Relaxed crystal structures

Cs2(N3)Br (P4/mbm), relaxed in r2SCAN+rVV10:
{"group": "P4/mbm", "cell": {"a": 6.264, "c": 8.154}, "sites": [["Cs", "4e", 0, 0, 0.2461], ["N", "2c", 0, 0.5, 0.5], ["N", "4h", 0.1329, 0.6329, 0.5], ["Br", "2d", 0, 0.5, 0]]}

Cs2CrSiN4 (F-43m), relaxed in r2SCAN+rVV10:
{"group": "F-43m", "cell": {"a": 8.007}, "sites": [["Si", "4a", 0, 0, 0], ["Cr", "4c", 0.25, 0.25, 0.25], ["Cs", "4b", 0.5, 0.5, 0.5], ["Cs", "4d", 0.75, 0.75, 0.75], ["N", "16e", 0.1251, 0.1251, 0.1251]]}

Cs2CrTiN4 (F-43m), relaxed in r2SCAN+rVV10:
{"group": "F-43m", "cell": {"a": 8.353}, "sites": [["Ti", "4a", 0, 0, 0], ["Cr", "4c", 0.25, 0.25, 0.25], ["Cs", "4b", 0.5, 0.5, 0.5], ["Cs", "4d", 0.75, 0.75, 0.75], ["N", "16e", 0.131, 0.131, 0.131]]}

CsVN2 (Cmce), relaxed in r2SCAN+rVV10:
{"group": "Cmce", "cell": {"a": 6.009, "b": 12.693, "c": 8.349}, "sites": [["Cs", "8f", 0, 0.3365, 0.062], ["V", "8f", 0, 0.04, 0.1422], ["N", "8f", 0, 0.0906, 0.94], ["N", "8e", 0.25, 0.073, 0.25]]}

CsVN2 (C2/c), relaxed in r2SCAN+rVV10:
{"group": "C2/c", "cell": {"a": 6.78, "b": 10.918, "c": 5.103, "beta": 110.8}, "sites": [["Cs", "4e", 0, 0.3453, 0.25], ["V", "4e", 0, 0.9953, 0.25], ["N", "8f", 0.145, 0.0813, 0.0793]]}
